Relaxed structures from a DFT study of interstitial H near the interface of HfO2/SiO2 on Si0.75Ge0.25(001) strained to Si

They can include metastable forms and reference structures, such as a clean host or a free molecule. Learned potentials proposed many of the starting structures, and made any amorphous part.

A periodic cell (Ge22H5Hf33O130Si100, charge -1), relaxed in r2SCAN:
290
Lattice="10.8885 0 0 0 10.8885 0 1.0626 -0.3853 38.1647" pbc="T T T"
O 2.885 2.763 0.06
O 8.361 8.128 0.115
Si 4.081 3.873 0.221
Si 9.51 9.281 0.203
Si 1.632 1.755 0.333
Si 2.041 7.07 0.295
Si 4.124 9.387 0.276
Si 7.243 6.988 0.413
Si 7.542 1.812 0.49
Si 9.192 3.576 0.486
Ge 2.88 0.059 1.531
Si 0.295 8.158 1.497
Si 8.56 0.062 1.638
Si 5.724 2.791 1.607
Si 3.114 5.516 1.638
Ge 5.641 8.195 1.644
Ge 8.357 5.397 1.73
Ge 0.119 2.768 1.774
Si 4.355 1.376 2.929
Ge 1.62 4.216 3.009
Si 9.869 6.797 2.956
Si 1.582 9.528 2.971
Ge 7.081 9.62 2.982
Si 6.977 4.097 3.137
Si 4.392 6.808 3.112
Si 9.824 1.297 3.177
Si 5.678 0.053 4.378
Ge 3.007 2.735 4.357
Si 8.411 2.721 4.433
Si 0.266 5.524 4.435
Si 2.976 8.206 4.374
Ge 8.473 8.165 4.352
Si 0.327 -0.037 4.47
Si 5.718 5.48 4.516
Si 1.667 1.369 5.804
Si 7.046 1.373 5.762
Si 4.338 4.101 5.785
Si 9.809 4.107 5.781
Si 7.117 6.834 5.827
Si 1.635 6.862 5.764
Si 9.818 9.523 5.777
Si 4.359 9.552 5.771
Ge 8.437 0.01 7.137
Si 3.047 0.046 7.173
Si 0.299 2.744 7.153
Ge 5.7 2.731 7.162
Ge 2.981 5.473 7.152
Si 8.492 5.484 7.18
Ge 0.259 8.162 7.186
Si 5.737 8.198 7.167
Si 9.837 1.378 8.51
Si 4.405 6.794 8.527
Si 4.38 1.375 8.594
Si 1.636 4.101 8.562
Ge 7.105 4.121 8.564
Si 9.812 6.804 8.617
Si 7.104 9.531 8.563
Ge 1.66 9.574 8.561
Si 5.794 0.035 9.925
Si 11.125 0.027 9.916
Si 3.045 2.795 9.928
Ge 3.044 8.128 9.934
Ge 8.502 2.713 9.959
Si 0.302 5.445 9.963
Si 5.729 5.473 9.953
Si 8.453 8.193 9.965
Si 1.623 1.427 11.168
Si 4.465 9.522 11.218
Si 9.812 4.137 11.339
Si 7.09 6.813 11.306
Si 7.135 1.354 11.374
Si 4.418 4.117 11.383
Si 1.635 6.804 11.352
Si 9.81 9.559 11.363
Ge 3.028 0.023 12.425
Ge 11.191 2.725 12.648
Si 3.068 5.531 12.731
Si 11.121 8.127 12.708
Ge 5.782 8.21 12.718
Si 8.453 -0.002 12.803
Si 5.83 2.735 12.754
Ge 8.482 5.526 12.754
Si 1.732 9.534 13.834
Si 4.507 1.15 13.886
Ge 1.805 4.025 14.026
Si 9.881 1.337 14.11
Si 7.153 4.095 14.206
Si 10.038 6.666 14.182
Si 4.351 6.922 14.16
Ge 7.189 9.479 14.322
Si 2.976 2.286 15.104
Si 0.682 0.149 15.247
Si 3.343 8.75 15.349
Si 8.89 2.982 15.442
Si 5.974 5.785 15.411
Si 5.192 10.339 15.36
Si 8.449 7.788 15.531
O 1.795 1.279 15.664
O 7.216 6.751 15.835
Si 0.65 4.768 15.923
O 10.044 4.029 15.98
H 0.775 6.159 16.37
O 3.688 2.819 16.481
H 5.371 0.014 16.731
O 11.259 10.238 16.658
O 8.291 2.23 16.785
O 5.213 5.542 16.847
O 2.544 8.65 16.829
O 8.935 8.189 17.077
O 1.511 4.044 17.178
Si 1.309 9.344 17.648
Si 2.795 3.284 17.754
O 6.099 3.291 17.765
Si 7.532 2.676 18.133
Si 5.266 4.611 18.148
O 9.812 5.942 18.122
H 10.7 3.455 18.292
Si 9.756 7.553 18.318
O 11.239 8.224 18.348
O 3.761 4.264 18.626
O 2.478 2.011 18.683
Si 9.87 4.487 18.849
O 1.944 10.289 18.815
O 8.386 3.806 18.922
O 7.226 1.423 19.085
O 6.024 5.333 19.392
Si 1.966 0.814 19.611
O 9.003 7.798 19.779
O 11.329 1.23 20.012
O 6.553 10.033 20.16
O 10.418 4.782 20.344
Si 7.391 0.528 20.4
O 8.994 0.288 20.598
O 2.837 0.674 20.975
Si 6.253 5.14 20.97
Si 10.288 1.028 21.196
Si 9.126 7.995 21.379
Hf 5.865 8.771 21.472
O 5.118 4.131 21.572
O 7.663 4.629 21.56
O 6.154 6.65 21.587
O 6.938 1.219 21.785
O 3.122 5.778 21.829
O 10.22 9.019 21.81
O 9.94 2.417 22.046
Hf 9.625 4.455 22.042
O 3.995 8.262 22.054
O 7.731 8.492 22.172
O 2.698 3.171 22.348
O 9.292 6.601 22.259
O 1.407 7.704 22.332
Si 3.748 4.382 22.353
O 10.973 0.309 22.487
Si 2.877 7.201 22.539
O 5.283 10.276 22.732
Hf 3.031 1.052 22.895
O 11.202 4.821 23.313
Hf 11.473 9.262 23.304
Hf 7.47 6.566 23.39
O 2.482 9.986 23.435
Hf 6.463 0.849 23.673
O 4.779 1.953 23.73
O 1.502 1.81 23.916
O 3.731 4.614 24.012
O 6.353 4.986 24.003
Hf 10.342 1.546 24.108
O 8.766 4.846 24.132
O 5.769 7.593 24.14
O 8.309 1.971 24.153
O 3.221 7.22 24.213
Hf 4.331 9.198 24.276
Hf 1.746 3.827 24.352
O 11.341 7.854 24.842
Hf 10.317 6.056 24.872
O 8.569 7.406 24.905
O 10.541 10.613 24.893
O 6.131 10.137 25.037
Hf 4.945 5.936 25.145
O 3.633 0.318 25.238
Hf 7.402 3.595 25.17
O 10.902 3.063 25.426
O 1.262 5.492 25.627
O 6.475 1.667 25.686
Hf 4.439 2.191 25.869
O 2.621 3.015 26.072
O 5.486 4.003 26.112
Hf 2.053 7.316 26.169
O 3.625 8.762 26.191
O 6.576 6.285 26.499
O 3.651 6.015 26.664
O 8.516 9.761 26.657
O 9.681 6.009 26.751
Hf 6.735 -0.246 26.894
Hf 8.195 7.575 26.906
O 1.37 0.769 27.016
O 1.196 9.122 27.034
Hf 10.433 10.413 26.951
O 7.901 3.756 27.061
Hf 2.938 10.467 27.068
O 9.839 1.444 27.202
Hf 0.852 2.709 27.323
O 4.603 0.901 27.517
O 6.405 8.826 27.71
Hf 6.412 4.911 28.051
O 1.849 6.903 28.234
O 9.885 7.95 28.165
O 7.182 1.134 28.332
O 10.299 3.919 28.35
Hf 8.789 2.498 28.531
O 2.151 3.799 28.482
O 4.814 3.675 28.645
Hf 3.29 5.48 28.652
O 7.931 6.172 28.7
Hf 9.864 5.865 28.895
O 5.135 6.395 29.006
O 2.692 9.711 29.033
O 10.536 10.335 29.036
Hf 11.632 8.511 29.135
Hf 5.519 1.875 29.359
O 0.855 1.87 29.51
Hf 5.701 8.327 29.546
O 7.22 3.469 29.562
O 5.337 10.482 29.819
O 3.654 1.499 30.059
O 10.974 6.938 30.268
O 9.201 1.876 30.423
Hf 2.295 2.972 30.356
O 2.83 5.114 30.543
O 7.318 8.207 30.528
Hf 10.831 0.491 30.742
Hf 3.534 10.354 30.68
O 9.472 4.656 30.895
O 4.342 8.466 31.046
O 11.734 9.358 31.044
O 5.789 2.493 31.393
Hf 7.861 3.239 31.55
O 1.879 0.846 31.766
O 0.995 3.678 31.811
Si 10.514 4.494 32.11
Si 7.65 8.408 32.096
O 3.447 3.379 32.229
O 7.019 4.929 32.232
Hf 11.104 7.862 32.3
O 9.82 0.097 32.435
O 2.336 7.204 32.416
O 9.111 7.85 32.366
O 7.4 9.956 32.469
Hf 2.451 5.177 32.622
Si 4.775 2.593 32.672
O 7.746 1.707 32.791
O 11.175 5.805 32.773
O 6.443 7.592 32.915
O 3.15 9.829 32.856
O 4.202 1.109 33.035
Si 8.348 0.248 33.082
O 4.676 5.939 33.106
Hf 3.999 7.943 33.116
Si 2.689 0.468 33.15
O 9.706 3.576 33.215
Si 6.326 5.938 33.254
O 5.403 3.305 33.997
O 11.161 8.714 34.086
O 1.884 0.774 34.478
O 2.391 5.188 34.581
O 8.217 0.059 34.704
O 7.151 5.843 34.66
Si 9.944 3.429 34.877
O 3.367 7.605 34.971
O 11.475 2.879 35.206
O 8.754 2.5 35.415
O 9.605 4.911 35.411
O 9.228 7.47 35.392
O 3.457 2.548 35.474
Si 5.087 2.795 35.533
Si 10.728 8.136 35.525
Si 1.928 1.962 35.594
Si 8.459 6.06 35.618
Si 2.402 6.438 35.608
Si 7.775 1.232 35.725
O 6.162 1.558 35.673
O 11.781 6.963 35.883
O 5.442 3.801 36.767
O 10.813 9.219 36.761
O 1.858 1.276 37.057
O 2.835 5.872 37.068
O 7.865 5.987 37.124
O 8.121 0.767 37.221
H 5.844 9.567 37.232
H 10.75 3.627 37.33
O 4.085 7.894 37.953

A periodic cell (Ge22H5Hf33O130Si100, net moment 1 μB), relaxed in r2SCAN:
290
Lattice="10.8885 0 0 0 10.8885 0 1.0626 -0.3853 38.1647" pbc="T T T"
O 2.845 2.767 0.083
O 8.314 8.137 0.131
Si 4.051 3.864 0.226
Si 9.479 9.273 0.204
Si 1.596 1.751 0.331
Si 2.001 7.059 0.297
Si 4.073 9.391 0.283
Si 7.207 6.982 0.405
Si 7.505 1.804 0.49
Si 9.146 3.574 0.489
Ge 2.83 0.059 1.544
Si 0.247 8.14 1.502
Si 8.518 0.054 1.639
Si 5.68 2.776 1.611
Si 3.073 5.508 1.642
Ge 5.591 8.183 1.633
Ge 8.306 5.392 1.736
Ge 0.07 2.756 1.768
Si 4.297 1.377 2.94
Ge 1.56 4.213 3
Si 9.812 6.792 2.964
Si 1.523 9.523 2.972
Ge 7.023 9.616 2.972
Si 6.919 4.093 3.137
Si 4.338 6.808 3.113
Si 9.769 1.295 3.178
Si 5.616 0.044 4.376
Ge 2.936 2.738 4.36
Si 8.348 2.715 4.43
Si 0.205 5.509 4.437
Si 2.914 8.201 4.372
Ge 8.406 8.162 4.35
Si 0.262 -0.044 4.472
Si 5.654 5.474 4.516
Si 1.592 1.368 5.806
Si 6.978 1.37 5.757
Si 4.261 4.107 5.788
Si 9.737 4.098 5.782
Si 7.045 6.832 5.826
Si 1.569 6.855 5.759
Si 9.745 9.521 5.777
Si 4.289 9.55 5.771
Ge 8.36 0.006 7.139
Ge 5.614 2.719 7.149
Si 2.97 0.043 7.169
Si 0.213 2.733 7.16
Ge 2.909 5.483 7.164
Si 8.413 5.474 7.174
Ge 11.072 8.149 7.174
Si 5.66 8.196 7.167
Si 9.741 1.372 8.529
Si 1.546 4.104 8.55
Ge 7.002 4.121 8.544
Si 4.319 6.822 8.548
Ge 1.573 9.568 8.547
Si 4.296 1.372 8.591
Si 9.727 6.8 8.604
Si 7.013 9.538 8.563
Si 5.696 0.029 9.937
Si 11.04 0.003 9.916
Si 2.948 2.793 9.906
Si 5.634 5.47 9.948
Si 8.364 8.187 9.946
Ge 8.362 2.701 9.952
Si 11.099 5.445 9.952
Ge 2.965 8.175 9.961
Si 1.554 1.396 11.142
Si 9.705 4.113 11.291
Si 1.565 6.801 11.331
Si 6.988 6.833 11.289
Si 4.377 9.563 11.292
Si 7.009 1.342 11.4
Si 4.31 4.113 11.361
Si 9.699 9.544 11.359
Ge 2.964 0.107 12.516
Ge 11.054 2.656 12.558
Si 2.976 5.527 12.713
Ge 8.337 5.48 12.695
Si 11.099 8.174 12.684
Si 8.342 -0.024 12.809
Si 5.666 2.731 12.761
Ge 5.684 8.189 12.753
Ge 1.561 4.065 13.9
Si 1.649 9.587 13.875
Si 4.299 1.332 14.082
Si 9.768 1.32 14.088
Si 9.745 6.848 14.087
Si 6.985 4.108 14.156
Si 4.239 6.907 14.192
Ge 7.035 9.52 14.356
Si 2.649 2.494 15.24
Si 10.916 5.208 15.246
Si 0.552 0.162 15.301
Si 8.699 2.976 15.33
Si 3.26 8.762 15.361
Si 5.055 10.414 15.408
Si 5.84 5.755 15.457
Si 8.252 7.831 15.636
O 1.608 1.334 15.741
O 9.808 4.104 15.816
O 7.064 6.745 15.901
H 0.795 5.82 16.351
O 3.052 3.298 16.592
O 8.111 2.224 16.659
O 11.194 10.199 16.689
H 5.293 -0.043 16.816
O 2.485 8.628 16.837
O 5.113 5.398 16.874
O 8.898 8.08 17.131
H 10.514 1.59 17.423
Si 1.28 9.342 17.684
Si 2.57 3.382 18.133
O 6.426 3.532 18.102
Si 7.823 2.717 18.173
O 1.041 3.968 18.236
O 10.018 5.908 18.164
Si 5.284 4.658 18.292
Si 9.781 7.498 18.371
O 11.221 8.238 18.394
O 9.186 3.48 18.662
O 2.67 1.908 18.764
O 3.79 4.242 18.802
Si 10.477 4.486 18.813
O 1.955 10.265 18.83
O 7.451 1.478 19.116
O 5.923 5.59 19.457
Si 2.054 0.75 19.689
O 8.998 7.737 19.8
O 11.439 1.262 20.058
O 6.652 10.061 20.145
Si 7.518 0.537 20.414
O 10.709 4.726 20.384
O 9.112 0.244 20.614
O 2.915 0.556 21.038
Si 6.372 5.186 20.965
Si 10.376 1.021 21.224
O 7.816 4.527 21.234
Si 9.185 7.985 21.395
Hf 5.986 8.791 21.475
O 5.271 4.15 21.592
O 6.372 6.654 21.678
O 7.055 1.209 21.801
O 3.237 5.747 21.826
O 10.356 8.946 21.758
Hf 9.7 4.454 21.993
O 4.135 8.22 22.047
O 10.017 2.408 22.064
O 9.309 6.572 22.244
O 7.844 8.565 22.221
O 2.84 3.129 22.325
O 1.537 7.686 22.317
Si 3.876 4.354 22.351
O 11.033 0.272 22.505
Si 3.001 7.174 22.534
O 5.379 10.268 22.738
Hf 3.135 1.022 22.948
O 11.279 4.803 23.307
Hf 0.682 9.224 23.293
Hf 7.569 6.627 23.498
O 2.574 9.944 23.454
Hf 6.566 0.841 23.692
O 4.889 1.947 23.743
O 1.58 1.803 23.896
O 3.829 4.588 24.009
O 6.458 4.997 23.98
Hf 10.423 1.529 24.124
O 8.847 4.854 24.113
O 8.396 1.97 24.165
O 3.335 7.195 24.209
O 5.868 7.605 24.206
Hf 1.834 3.818 24.334
Hf 4.428 9.183 24.289
O 11.45 7.817 24.826
Hf 10.418 6.021 24.895
O 10.625 10.591 24.899
O 8.72 7.442 24.95
Hf 5.027 5.911 25.145
O 6.211 10.137 25.05
O 3.706 0.324 25.22
Hf 7.49 3.595 25.174
O 10.988 3.063 25.42
O 1.369 5.468 25.627
O 6.569 1.661 25.704
Hf 4.53 2.186 25.881
O 2.705 3 26.06
O 5.575 3.999 26.091
Hf 2.145 7.304 26.173
O 3.705 8.76 26.192
O 6.69 6.258 26.483
O 3.748 6.01 26.67
O 8.592 9.757 26.684
O 9.779 5.982 26.77
Hf 6.808 -0.257 26.916
Hf 8.288 7.574 26.945
O 1.445 0.763 27.011
O 1.27 9.107 27.031
Hf 10.511 10.406 26.953
O 7.985 3.744 27.066
Hf 3.01 10.461 27.066
O 9.914 1.44 27.193
Hf 0.929 2.702 27.318
O 4.681 0.878 27.513
O 6.483 8.804 27.716
Hf 6.499 4.903 28.052
O 1.933 6.889 28.232
O 9.963 7.932 28.181
O 7.256 1.12 28.349
O 10.379 3.9 28.361
Hf 8.866 2.482 28.537
O 2.231 3.777 28.48
O 4.894 3.656 28.615
Hf 3.369 5.458 28.654
O 8.013 6.159 28.709
Hf 9.945 5.841 28.912
O 5.214 6.375 29.008
O 2.761 9.706 29.028
O 10.609 10.321 29.036
Hf 0.823 8.498 29.139
Hf 5.588 1.867 29.363
O 0.913 1.854 29.508
Hf 5.756 8.315 29.548
O 7.289 3.456 29.562
O 5.4 10.471 29.819
O 3.719 1.493 30.055
O 11.057 6.924 30.275
O 9.267 1.866 30.432
Hf 2.347 2.955 30.36
O 2.894 5.098 30.541
O 7.373 8.191 30.526
Hf 10.889 0.477 30.745
Hf 3.597 10.348 30.68
O 9.527 4.653 30.894
O 4.393 8.455 31.048
O 0.909 9.348 31.047
O 5.841 2.491 31.396
Hf 7.918 3.229 31.553
O 1.937 0.843 31.76
O 1.044 3.673 31.812
Si 10.565 4.489 32.113
Si 7.7 8.391 32.095
O 3.491 3.366 32.23
O 7.063 4.916 32.228
Hf 11.153 7.854 32.301
O 9.87 0.08 32.437
O 2.381 7.198 32.419
O 9.161 7.83 32.363
O 7.451 9.939 32.468
Hf 2.502 5.169 32.618
Si 4.822 2.587 32.672
O 7.794 1.692 32.788
O 11.222 5.799 32.781
O 6.488 7.577 32.911
O 3.201 9.823 32.858
O 4.252 1.102 33.042
Si 8.396 0.232 33.079
Si 2.738 0.462 33.148
O 4.712 5.929 33.096
Hf 4.043 7.937 33.118
O 9.742 3.572 33.211
Si 6.362 5.924 33.243
O 5.432 3.306 34.004
O 11.188 8.709 34.091
O 1.915 0.768 34.466
O 2.427 5.175 34.58
O 8.25 0.048 34.703
O 7.174 5.825 34.657
Si 9.966 3.42 34.873
O 3.404 7.589 34.975
O 11.494 2.872 35.209
O 8.775 2.491 35.413
O 9.626 4.9 35.415
O 9.249 7.456 35.397
O 3.476 2.532 35.481
Si 5.104 2.785 35.531
Si 10.748 8.124 35.522
Si 1.944 1.951 35.585
Si 8.478 6.047 35.613
Si 2.428 6.427 35.601
Si 7.793 1.224 35.713
O 6.181 1.55 35.666
O 11.809 6.958 35.882
O 5.44 3.781 36.782
O 10.81 9.199 36.77
O 1.85 1.263 37.049
O 2.839 5.854 37.07
O 7.866 5.972 37.116
O 8.117 0.759 37.217
H 5.789 9.579 37.242
H 10.708 3.626 37.336
O 4.021 7.907 37.971

A periodic cell (Ge22H5Hf33O130Si100, net moment 1 μB), relaxed in r2SCAN:
290
Lattice="10.8885 0 0 0 10.8885 0 1.0626 -0.3853 38.1647" pbc="T T T"
O 2.889 2.758 0.076
O 8.364 8.124 0.133
Si 4.086 3.867 0.218
Si 9.515 9.275 0.202
Si 1.634 1.749 0.328
Si 2.044 7.062 0.29
Si 4.129 9.382 0.273
Si 7.247 6.98 0.41
Si 7.547 1.806 0.483
Si 9.197 3.57 0.483
Ge 2.883 0.052 1.527
Si 0.299 8.15 1.494
Si 8.564 0.057 1.635
Si 5.729 2.784 1.604
Si 3.118 5.509 1.636
Ge 5.643 8.186 1.64
Ge 8.36 5.388 1.729
Ge 0.121 2.759 1.773
Si 4.358 1.368 2.923
Ge 1.622 4.208 3.002
Si 9.873 6.788 2.951
Si 1.586 9.52 2.966
Ge 7.084 9.613 2.974
Si 6.98 4.088 3.134
Si 4.395 6.801 3.109
Si 9.826 1.289 3.175
Ge 3.008 2.727 4.348
Ge 8.475 8.157 4.342
Si 5.68 0.044 4.371
Si 8.413 2.712 4.43
Si 0.269 5.513 4.431
Si 2.979 8.198 4.369
Si 5.72 5.471 4.511
Si 0.33 10.842 4.465
Si 1.67 1.36 5.797
Si 7.048 1.361 5.756
Si 4.34 4.09 5.777
Si 9.812 4.096 5.776
Si 7.121 6.825 5.818
Si 1.639 6.85 5.757
Si 4.362 9.543 5.765
Si 9.82 9.512 5.768
Ge 8.441 -0.003 7.129
Si 0.301 2.734 7.147
Ge 2.985 5.462 7.146
Si 3.051 0.038 7.165
Ge 5.698 2.716 7.152
Si 8.493 5.472 7.171
Ge 0.26 8.149 7.174
Si 5.742 8.189 7.158
Si 9.835 1.367 8.504
Ge 7.102 4.109 8.55
Si 4.411 6.786 8.518
Ge 1.66 9.563 8.546
Si 4.379 1.366 8.589
Si 1.637 4.092 8.554
Si 9.813 6.792 8.604
Si 7.104 9.523 8.556
Si 5.795 0.025 9.919
Si 11.133 0.019 9.905
Ge 8.49 2.697 9.948
Si 3.044 2.788 9.921
Si 5.727 5.456 9.944
Ge 3.051 8.126 9.918
Si 0.3 5.435 9.952
Si 8.456 8.177 9.953
Si 1.631 1.411 11.16
Si 4.473 9.508 11.213
Si 9.822 4.105 11.318
Si 1.661 6.78 11.328
Si 7.089 6.803 11.294
Si 9.803 9.554 11.341
Si 7.13 1.34 11.372
Si 4.418 4.106 11.379
Ge 3.046 0.022 12.421
Ge 11.181 2.689 12.637
Si 3.075 5.522 12.735
Ge 8.444 5.453 12.728
Ge 5.775 8.184 12.717
Si 11.195 8.169 12.659
Si 8.454 -0.015 12.795
Si 5.821 2.724 12.755
Si 4.485 1.168 13.904
Si 1.753 9.561 13.853
Ge 1.772 4.024 14.001
Si 9.838 6.874 14.037
Si 9.863 1.323 14.109
Si 7.121 4.08 14.229
Si 4.341 6.92 14.173
Ge 7.152 9.493 14.303
Si 2.94 2.3 15.119
Si 0.661 0.153 15.26
Si 8.864 2.962 15.439
Si 5.944 5.78 15.437
Si 3.34 8.751 15.373
Si 5.175 10.359 15.376
Si 8.371 7.837 15.603
O 1.749 1.309 15.678
O 10.025 4.043 15.905
Si 0.645 4.718 15.94
O 7.196 6.741 15.86
H 0.576 6.171 16.154
O 3.643 2.857 16.485
H 5.404 0.013 16.746
O 11.244 10.225 16.654
O 8.295 2.224 16.792
O 2.531 8.647 16.837
O 5.184 5.543 16.865
O 8.923 8.202 17.106
O 1.534 4.168 17.214
O 6.101 3.3 17.743
Si 1.3 9.352 17.663
Si 2.786 3.318 17.784
Si 7.525 2.675 18.142
O 9.815 5.946 18.114
Si 5.275 4.613 18.174
H 10.675 3.47 18.259
Si 9.752 7.552 18.35
O 11.232 8.226 18.352
O 2.409 2.041 18.669
O 3.774 4.258 18.659
O 1.938 10.316 18.801
O 8.38 3.814 18.907
Si 9.862 4.494 18.862
O 7.207 1.425 19.087
O 6.041 5.335 19.4
Si 1.943 0.832 19.623
O 8.988 7.795 19.788
O 11.303 1.225 20.017
O 6.538 10.035 20.165
O 10.422 4.777 20.343
Si 7.372 0.53 20.411
O 8.977 0.293 20.598
O 2.832 0.698 20.967
Si 6.273 5.142 20.986
Si 10.267 1.029 21.211
Si 9.125 8.005 21.393
O 7.68 4.595 21.537
Hf 5.868 8.778 21.499
O 5.126 4.141 21.573
O 6.193 6.656 21.59
O 6.922 1.229 21.788
O 3.128 5.781 21.827
O 10.246 9.014 21.782
O 9.937 2.425 22.05
O 3.997 8.26 22.031
Hf 9.629 4.459 22.059
O 7.746 8.521 22.191
O 2.711 3.174 22.349
O 9.282 6.604 22.255
O 1.413 7.703 22.336
Si 3.756 4.389 22.358
O 10.947 0.305 22.497
Si 2.884 7.204 22.539
O 5.269 10.292 22.74
Hf 3.042 1.058 22.902
O 11.211 4.828 23.316
Hf 11.476 9.261 23.306
Hf 7.483 6.592 23.42
O 2.481 9.991 23.425
Hf 6.465 0.856 23.686
O 4.783 1.964 23.74
O 1.503 1.81 23.907
O 3.736 4.625 24.014
O 6.362 5.003 23.996
Hf 10.344 1.545 24.126
O 8.774 4.857 24.134
O 5.775 7.613 24.134
O 8.312 1.976 24.154
O 3.232 7.232 24.211
Hf 4.327 9.214 24.291
Hf 1.753 3.828 24.355
O 11.352 7.853 24.844
Hf 10.329 6.056 24.889
O 8.589 7.421 24.919
O 10.55 10.61 24.901
O 6.134 10.144 25.042
Hf 4.951 5.945 25.145
O 3.635 0.319 25.235
Hf 7.404 3.603 25.171
O 10.911 3.07 25.427
O 1.275 5.493 25.633
O 6.481 1.674 25.692
Hf 4.445 2.196 25.881
O 2.626 3.016 26.072
O 5.49 4.011 26.101
Hf 2.061 7.319 26.177
O 3.632 8.766 26.199
O 6.588 6.287 26.492
O 3.662 6.022 26.666
O 8.52 9.766 26.666
O 9.692 6.009 26.762
Hf 6.737 -0.246 26.905
Hf 8.203 7.582 26.923
O 1.375 0.773 27.019
O 1.201 9.123 27.039
Hf 10.437 10.415 26.959
O 7.907 3.759 27.06
Hf 2.94 10.471 27.078
O 9.844 1.448 27.198
Hf 0.857 2.712 27.33
O 4.609 0.897 27.518
O 6.415 8.821 27.713
Hf 6.42 4.914 28.05
O 1.857 6.904 28.238
O 9.889 7.952 28.175
O 7.188 1.135 28.335
O 10.304 3.92 28.355
Hf 8.794 2.499 28.534
O 2.159 3.798 28.484
O 4.823 3.669 28.631
Hf 3.296 5.479 28.654
O 7.935 6.176 28.702
Hf 9.868 5.863 28.906
O 5.142 6.392 29.007
O 2.695 9.713 29.037
O 10.541 10.337 29.04
Hf 11.639 8.512 29.141
Hf 5.526 1.877 29.361
O 0.859 1.871 29.512
O 7.226 3.472 29.562
Hf 5.708 8.324 29.551
O 5.344 10.478 29.816
O 3.662 1.499 30.06
O 10.983 6.937 30.274
O 9.205 1.877 30.426
Hf 2.3 2.97 30.359
O 2.841 5.111 30.545
O 7.325 8.202 30.533
Hf 10.836 0.492 30.747
Hf 3.544 10.354 30.682
O 9.477 4.658 30.899
O 4.348 8.463 31.05
O 11.738 9.358 31.048
O 5.795 2.494 31.394
Hf 7.866 3.239 31.552
O 1.886 0.848 31.768
O 1 3.679 31.813
Si 10.52 4.495 32.113
Si 7.655 8.408 32.101
O 3.452 3.377 32.233
O 7.025 4.928 32.237
Hf 11.108 7.861 32.302
O 9.825 0.098 32.438
O 2.341 7.203 32.419
O 9.116 7.851 32.375
O 7.404 9.957 32.469
Hf 2.457 5.176 32.621
Si 4.78 2.592 32.672
O 7.75 1.708 32.797
O 11.18 5.805 32.779
O 6.448 7.592 32.921
O 3.157 9.828 32.858
O 4.208 1.108 33.04
Si 8.352 0.247 33.082
O 4.68 5.937 33.109
Hf 4.004 7.943 33.118
Si 2.696 0.467 33.151
O 9.713 3.574 33.218
Si 6.33 5.937 33.256
O 5.408 3.304 34
O 11.17 8.71 34.093
O 1.89 0.773 34.48
O 2.394 5.183 34.584
O 8.222 0.055 34.705
O 7.155 5.841 34.664
Si 9.949 3.426 34.877
O 3.373 7.601 34.977
O 11.479 2.877 35.215
O 8.761 2.497 35.424
O 9.611 4.907 35.417
O 9.234 7.466 35.403
O 3.463 2.545 35.485
Si 5.092 2.792 35.532
Si 10.736 8.13 35.526
Si 1.932 1.96 35.593
Si 8.465 6.056 35.617
Si 2.407 6.433 35.606
Si 7.78 1.229 35.722
O 6.167 1.557 35.679
O 11.789 6.96 35.897
O 5.446 3.796 36.771
O 10.816 9.214 36.766
O 1.861 1.273 37.06
O 2.842 5.862 37.069
O 7.87 5.979 37.127
O 8.123 0.76 37.221
H 5.852 9.562 37.232
H 10.764 3.63 37.335
O 4.087 7.889 37.958
